Relaxed structures from a DFT study of a free-standing 2.41 nm thick (0001) film of WC (P-6m2); 17 atomic layers, both faces W-terminated

They can include metastable forms, forms that only their symmetry keeps from distorting, and reference structures, such as a clean host or a free molecule. Many lattices were held, and may come from another functional.

A film (8 C and 9 W atoms), relaxed in PBEsol:
17
Lattice="2.9164 0 0 1.4582 2.5256 0 0 0 37.7" pbc="T T F"
W 0 0 7.59
C 1.458 0.842 8.937
W 0 0 10.375
C 1.458 0.842 11.778
W 0 0 13.203
C 1.458 0.842 14.608
W 0 0 16.027
C 1.458 0.842 17.437
W 0 0 18.85
C 1.458 0.842 20.263
W 0 0 21.673
C 1.458 0.842 23.092
W 0 0 24.497
C 1.458 0.842 25.922
W 0 0 27.325
C 1.458 0.842 28.763
W 0 0 30.11

A film (8 C and 9 W atoms), relaxed in r2SCAN:
17
Lattice="2.9164 0 0 1.4582 2.5257 0 0 0 37.7" pbc="T T F"
W 0 0 7.527
C 1.458 0.842 8.883
W 0 0 10.33
C 1.458 0.842 11.739
W 0 0 13.175
C 1.458 0.842 14.585
W 0 0 16.012
C 1.458 0.842 17.429
W 0 0 18.85
C 1.458 0.842 20.271
W 0 0 21.688
C 1.458 0.842 23.115
W 0 0 24.525
C 1.458 0.842 25.961
W 0 0 27.37
C 1.458 0.842 28.817
W 0 0 30.173
